Relaxed structures: P63mc ZnO(10-10) on 6H SiC(0001)A

2 cells of ZnO(10-10) on 4 of SiC(0001)A, with [1-213] along [11-20]; the film is strained by +2.4% and −4.9% in the plane and +1.7% along its normal. The learned potential PET-MAD placed the film on the substrate, for up to three pairs of terminations. DFT then relaxed up to 6 Å on each side of the interface, with the rest of the substrate held and the rest of the film rigid, and the same atoms of each slab alone.

The interface (36 C, 32 O, 36 Si and 32 Zn atoms), relaxed in r2SCAN+rVV10:
136
Lattice="6.1485 0 0 3.0743 5.3248 0 0 0 57.6" pbc="T T F"
Si 3.073 3.55 6.718
C 1.63 2.719 7.639
C 4.513 2.717 7.637
C 3.071 5.217 7.635
C 3.07 0 7.775
Si 6.145 1.776 7.985
Si 3.071 1.676 8.335
Si 4.694 4.487 8.335
Si 7.597 4.488 8.334
C 6.148 1.775 10.039
C 3.073 1.785 10.213
C 4.599 4.431 10.212
C 7.693 4.433 10.211
Si 1.524 0.893 10.775
Si 4.623 0.894 10.776
Si 3.072 3.55 10.807
Si 6.147 3.536 10.775
C 1.537 0.887 12.671
C 4.611 0.887 12.671
C 3.074 3.55 12.671
C 6.149 3.55 12.671
Si 0 0 13.302
Si 3.074 0 13.302
Si 1.537 2.662 13.302
Si 4.611 2.662 13.302
C 0 0 15.193
C 3.074 0 15.193
C 1.537 2.662 15.193
C 4.611 2.662 15.193
Si 1.537 0.887 15.818
Si 4.611 0.887 15.818
Si 3.074 3.55 15.818
Si 6.149 3.55 15.818
C 1.537 0.887 17.703
C 4.611 0.887 17.703
C 3.074 3.55 17.703
C 6.149 3.55 17.703
Si 3.074 1.775 18.329
Si 6.148 1.775 18.329
Si 4.611 4.437 18.329
Si 7.686 4.437 18.329
C 3.074 1.775 20.214
C 6.148 1.775 20.214
C 4.611 4.437 20.214
C 7.686 4.437 20.214
Si 0 0 20.845
Si 3.074 0 20.845
Si 1.537 2.662 20.845
Si 4.611 2.662 20.845
C 0 0 22.736
C 3.074 0 22.736
C 1.537 2.662 22.736
C 4.611 2.662 22.736
Si 3.074 1.774 23.354
Si 6.149 1.775 23.367
Si 4.612 4.438 23.368
Si 7.686 4.438 23.364
C 3.074 1.772 25.221
C 6.149 1.776 25.257
C 4.614 4.439 25.258
C 7.689 4.439 25.251
Si 1.545 0.895 25.892
Si 4.603 0.892 25.88
Si 3.075 3.538 25.871
Si 6.156 3.553 25.878
C 3.078 3.469 27.733
C 4.527 0.943 27.757
C 1.624 0.951 27.769
C 6.164 3.557 27.784
Zn 3.077 5.309 28.232
Si 4.597 2.677 28.289
Si 3.079 0.015 28.374
Si 1.582 2.68 28.36
O 3.074 0.007 30.042
O 4.633 2.645 30.017
O 1.565 2.632 30.073
Zn 6.186 1.506 30.313
Zn 3.094 1.744 30.916
Zn 4.794 4.366 30.99
O 3.086 5.202 31.136
Zn 5.325 0.299 32.795
O 3.643 1.359 32.751
O 5.298 3.947 32.841
Zn 6.914 2.997 33.06
Zn 2.341 0.33 33.839
O 6.757 1.263 33.821
Zn 3.897 2.982 33.84
O 8.343 3.965 33.84
Zn 6.189 1.646 35.68
O 4.481 2.637 35.669
Zn 7.726 4.308 35.68
O 6.019 5.3 35.669
Zn 3.116 1.648 36.679
O 7.554 2.635 36.69
Zn 4.653 4.31 36.679
O 9.092 5.298 36.69
Zn 5.42 0.315 38.526
O 3.713 1.306 38.515
Zn 6.958 2.977 38.526
O 5.25 3.968 38.515
Zn 2.347 0.317 39.525
O 6.786 1.304 39.535
Zn 3.885 2.979 39.525
O 8.323 3.967 39.535
Zn 6.189 1.646 41.371
O 4.481 2.637 41.361
Zn 7.726 4.308 41.371
O 6.019 5.3 41.361
Zn 3.116 1.648 42.37
O 7.554 2.635 42.381
Zn 4.653 4.31 42.37
O 9.092 5.298 42.381
Zn 5.42 0.315 44.217
O 3.713 1.306 44.206
Zn 6.958 2.977 44.217
O 5.25 3.968 44.206
Zn 2.347 0.317 45.216
O 6.786 1.304 45.226
Zn 3.885 2.979 45.216
O 8.323 3.967 45.226
O 4.5 2.631 47.038
O 6.037 5.293 47.038
Zn 6.207 1.641 47.081
Zn 7.745 4.303 47.081
Zn 3.102 1.662 47.99
Zn 4.639 4.324 47.99
O 7.558 2.637 48.087
O 9.095 5.3 48.087
O 3.721 1.309 49.863
O 5.258 3.972 49.863
Zn 5.412 0.329 50.011
Zn 6.949 2.992 50.011
Zn 2.164 0.433 50.539
Zn 3.702 3.095 50.539
O 6.765 1.323 50.906
O 8.302 3.985 50.906

The strained slab of P63mc ZnO(10-10) alone (32 O and 32 Zn atoms), relaxed in r2SCAN+rVV10:
64
Lattice="6.1485 0 0 3.0743 5.3248 0 0 0 34.56" pbc="T T F"
O 4.487 2.646 6.823
O 6.024 5.309 6.823
Zn 6.035 1.756 7.188
Zn 7.572 4.418 7.188
Zn 3.133 1.653 7.718
Zn 4.671 4.316 7.717
O 7.59 2.632 7.865
O 9.127 5.295 7.865
O 3.742 1.298 9.641
O 5.279 3.961 9.641
Zn 5.433 0.322 9.738
Zn 6.97 2.985 9.738
Zn 2.391 0.303 10.647
Zn 3.928 2.965 10.647
O 6.83 1.291 10.691
O 8.368 3.953 10.691
Zn 6.216 1.638 12.512
O 4.509 2.63 12.501
Zn 7.754 4.301 12.512
O 6.046 5.292 12.501
Zn 3.143 1.64 13.511
O 7.582 2.628 13.521
Zn 4.681 4.303 13.511
O 9.119 5.29 13.521
O 3.74 1.298 15.347
O 5.277 3.961 15.347
Zn 5.448 0.307 15.357
Zn 6.985 2.969 15.357
Zn 2.375 0.309 16.357
O 6.813 1.297 16.367
Zn 3.912 2.971 16.357
O 8.35 3.959 16.367
Zn 6.216 1.638 18.203
O 4.509 2.63 18.192
Zn 7.754 4.301 18.203
O 6.046 5.292 18.192
Zn 3.143 1.64 19.202
O 7.582 2.628 19.212
Zn 4.681 4.303 19.202
O 9.119 5.29 19.212
Zn 5.448 0.307 21.049
O 3.74 1.298 21.038
Zn 6.985 2.969 21.049
O 5.277 3.961 21.038
Zn 2.375 0.309 22.047
Zn 3.912 2.971 22.047
O 6.813 1.297 22.058
O 8.35 3.959 22.058
Zn 6.235 1.633 23.913
O 4.527 2.623 23.869
Zn 7.772 4.296 23.913
O 6.064 5.285 23.869
Zn 3.129 1.654 24.821
Zn 4.666 4.317 24.821
O 7.585 2.63 24.919
O 9.123 5.292 24.919
O 3.748 1.302 26.695
O 5.285 3.964 26.695
Zn 5.439 0.322 26.843
Zn 6.976 2.984 26.843
Zn 2.192 0.425 27.371
Zn 3.729 3.087 27.371
O 6.793 1.315 27.737
O 8.33 3.978 27.737

The interface (36 C, 32 O, 36 Si and 32 Zn atoms), relaxed in r2SCAN+rVV10:
136
Lattice="6.1485 0 0 3.0743 5.3248 0 0 0 57.6" pbc="T T F"
Si 3.073 5.322 6.717
C 6.147 1.665 7.638
C 4.514 4.489 7.641
C 7.779 4.492 7.642
C 3.071 1.772 7.778
Si 6.147 3.549 7.987
Si 1.619 0.934 8.335
Si 4.524 0.938 8.334
Si 3.071 3.45 8.336
C 6.148 3.549 10.04
C 1.526 0.88 10.213
C 4.622 0.88 10.213
C 3.074 3.559 10.215
Si 4.624 2.668 10.781
Si 7.674 2.667 10.781
Si 3.074 5.323 10.816
Si 6.149 5.311 10.781
C 0 0 12.684
C 3.074 0 12.684
C 1.537 2.662 12.684
C 4.611 2.662 12.684
Si 1.537 0.887 13.308
Si 4.611 0.887 13.308
Si 3.074 3.55 13.308
Si 6.149 3.55 13.308
C 1.537 0.887 15.194
C 4.611 0.887 15.194
C 3.074 3.55 15.194
C 6.149 3.55 15.194
Si 3.074 1.775 15.819
Si 6.148 1.775 15.819
Si 4.611 4.437 15.819
Si 7.686 4.437 15.819
C 3.074 1.775 17.704
C 6.148 1.775 17.704
C 4.611 4.437 17.704
C 7.686 4.437 17.704
Si 0 0 18.335
Si 3.074 0 18.335
Si 1.537 2.662 18.335
Si 4.611 2.662 18.335
C 0 0 20.226
C 3.074 0 20.226
C 1.537 2.662 20.226
C 4.611 2.662 20.226
Si 3.074 1.775 20.851
Si 6.148 1.775 20.851
Si 4.611 4.437 20.851
Si 7.686 4.437 20.851
C 3.074 1.775 22.736
C 6.148 1.775 22.736
C 4.611 4.437 22.736
C 7.686 4.437 22.736
Si 1.538 0.889 23.363
Si 4.611 0.888 23.37
Si 3.074 3.549 23.361
Si 6.149 3.55 23.364
C 1.541 0.894 25.244
C 3.075 3.55 25.24
C 6.152 3.551 25.247
C 4.613 0.889 25.261
Si 1.541 2.67 25.874
Si 4.611 2.672 25.897
Si 3.084 5.321 25.88
Si 6.146 5.323 25.895
C 3.154 5.283 27.742
C 1.543 2.671 27.789
C 4.608 2.766 27.771
C 6.069 5.28 27.771
Si 1.524 0.872 28.292
Zn 4.631 0.869 28.271
Si 3.081 3.587 28.367
Si 6.144 3.558 28.379
O 1.558 0.888 30.023
O 6.145 3.544 30.048
O 3.117 3.551 30.08
Zn 3.308 1.669 30.341
Zn 4.651 4.431 30.923
Zn 6.3 1.89 30.997
O 4.722 0.828 31.132
Zn 3.948 0.319 32.8
O 6.922 2.119 32.845
O 5.263 4.717 32.755
Zn 2.404 3.045 33.065
Zn 0.911 0.424 33.846
O 3.829 2.042 33.824
Zn 5.503 3.076 33.845
O 8.431 4.767 33.843
O 1.504 0.756 35.674
Zn 3.212 1.748 35.685
O 6.115 3.419 35.674
Zn 7.823 4.41 35.685
O 4.577 0.758 36.694
Zn 6.287 1.746 36.684
O 3.04 3.42 36.694
Zn 4.75 4.408 36.684
Zn 3.98 0.416 38.531
O 6.884 2.087 38.52
Zn 2.443 3.079 38.531
O 5.347 4.75 38.52
Zn 0.907 0.414 39.529
O 3.809 2.089 39.54
Zn 5.519 3.077 39.529
O 8.42 4.751 39.54
O 1.504 0.756 41.365
Zn 3.212 1.748 41.376
O 6.115 3.419 41.365
Zn 7.823 4.41 41.376
O 4.577 0.758 42.386
Zn 6.287 1.746 42.375
O 3.04 3.42 42.386
Zn 4.75 4.408 42.375
Zn 3.98 0.416 44.222
O 6.884 2.087 44.211
Zn 2.443 3.079 44.222
O 5.347 4.75 44.211
Zn 0.907 0.414 45.221
O 3.809 2.089 45.231
Zn 5.519 3.077 45.221
O 8.42 4.751 45.231
O 1.523 0.763 47.043
O 6.134 3.425 47.043
Zn 3.23 1.752 47.086
Zn 7.841 4.415 47.086
Zn 6.273 1.731 47.994
Zn 4.736 4.394 47.994
O 4.581 0.756 48.092
O 3.044 3.418 48.092
O 6.892 2.084 49.868
O 5.355 4.746 49.868
Zn 3.971 0.402 50.016
Zn 2.434 3.064 50.016
Zn 0.724 0.298 50.544
Zn 5.336 2.961 50.544
O 3.788 2.07 50.91
O 8.399 4.733 50.91

The interface (36 C, 32 O, 36 Si and 32 Zn atoms), relaxed in r2SCAN+rVV10:
136
Lattice="6.1485 0 0 3.0743 5.3248 0 0 0 57.6" pbc="T T F"
Si 7.685 4.437 6.752
C 4.613 0.781 7.676
C 2.977 3.601 7.674
C 6.244 3.606 7.679
C 1.538 0.886 7.801
Si 4.611 2.664 8.027
Si 0.088 0.048 8.37
Si 2.987 0.052 8.371
Si 1.537 2.557 8.373
C 4.617 2.662 10.078
C 6.157 5.324 10.248
C 7.687 2.667 10.253
C 3.074 5.32 10.25
Si 1.541 0.885 10.835
Si 4.615 0.898 10.805
Si 3.088 3.541 10.806
Si 6.14 3.546 10.804
C 1.537 0.887 12.704
C 4.611 0.887 12.704
C 3.074 3.55 12.704
C 6.149 3.55 12.704
Si 3.074 1.775 13.33
Si 6.148 1.775 13.33
Si 4.611 4.437 13.33
Si 7.686 4.437 13.33
C 3.074 1.775 15.215
C 6.148 1.775 15.215
C 4.611 4.437 15.215
C 7.686 4.437 15.215
Si 0 0 15.846
Si 3.074 0 15.846
Si 1.537 2.662 15.846
Si 4.611 2.662 15.846
C 0 0 17.737
C 3.074 0 17.737
C 1.537 2.662 17.737
C 4.611 2.662 17.737
Si 3.074 1.775 18.361
Si 6.148 1.775 18.361
Si 4.611 4.437 18.361
Si 7.686 4.437 18.361
C 3.074 1.775 20.247
C 6.148 1.775 20.247
C 4.611 4.437 20.247
C 7.686 4.437 20.247
Si 1.537 0.887 20.873
Si 4.611 0.887 20.873
Si 3.074 3.55 20.873
Si 6.149 3.55 20.873
C 1.537 0.887 22.758
C 4.611 0.887 22.758
C 3.074 3.55 22.758
C 6.149 3.55 22.758
Si 4.613 2.662 23.405
Si 7.686 2.667 23.384
Si 6.152 5.323 23.376
Si 9.219 5.322 23.384
C 1.54 2.667 25.274
C 4.621 2.658 25.299
C 3.071 5.32 25.274
C 6.15 5.324 25.276
Si 1.539 0.886 25.843
Si 4.606 0.853 25.927
Si 3.063 3.556 25.947
Si 6.177 3.572 25.93
C 1.51 0.902 27.754
C 4.556 0.934 27.825
C 3.058 3.56 27.783
C 6.082 3.574 27.824
Si 6.087 1.812 27.944
Si 3.029 1.855 28.317
Si 4.523 4.433 28.316
Zn 4.919 0.505 29.793
Zn 6.637 3.476 29.79
O 3.12 1.714 30.012
O 4.689 4.427 30.012
O 6.181 1.757 30.787
Zn 1.71 0.787 31.034
Zn 3.368 3.382 31.025
O 7.812 4.365 31.009
Zn 5.67 2.052 32.721
O 2.389 0.396 32.783
O 3.973 3.032 32.802
Zn 7.159 4.742 32.836
O 5.502 0.392 33.755
Zn 2.588 2.066 33.822
O 7.023 3.027 33.755
Zn 4.117 4.714 33.822
Zn 4.921 0.706 35.626
O 3.213 1.697 35.615
Zn 6.458 3.368 35.626
O 4.751 4.359 35.615
Zn 1.848 0.708 36.624
O 6.287 1.696 36.635
Zn 3.385 3.37 36.624
O 7.824 4.358 36.635
O 2.445 0.366 38.46
Zn 5.69 2.037 38.471
O 3.982 3.028 38.46
Zn 7.227 4.699 38.471
O 5.518 0.364 39.481
Zn 2.617 2.039 39.47
O 7.055 3.027 39.481
Zn 4.154 4.701 39.47
Zn 4.921 0.706 41.317
O 3.213 1.697 41.306
Zn 6.458 3.368 41.317
O 4.751 4.359 41.306
Zn 1.848 0.708 42.316
O 6.287 1.696 42.326
Zn 3.385 3.37 42.316
O 7.824 4.358 42.326
O 2.445 0.366 44.151
Zn 5.69 2.037 44.162
O 3.982 3.028 44.151
Zn 7.227 4.699 44.162
O 5.518 0.364 45.172
Zn 2.617 2.039 45.161
O 7.055 3.027 45.172
Zn 4.154 4.701 45.161
Zn 4.94 0.701 47.026
O 3.232 1.69 46.983
Zn 6.477 3.363 47.026
O 4.769 4.353 46.983
Zn 1.834 0.722 47.935
Zn 3.371 3.384 47.935
O 6.29 1.697 48.032
O 7.827 4.36 48.032
O 2.453 0.369 49.809
O 3.99 3.032 49.809
Zn 5.681 2.052 49.956
Zn 7.218 4.714 49.956
Zn 2.434 2.155 50.484
Zn 3.971 4.817 50.484
O 5.497 0.383 50.851
O 7.034 3.045 50.851
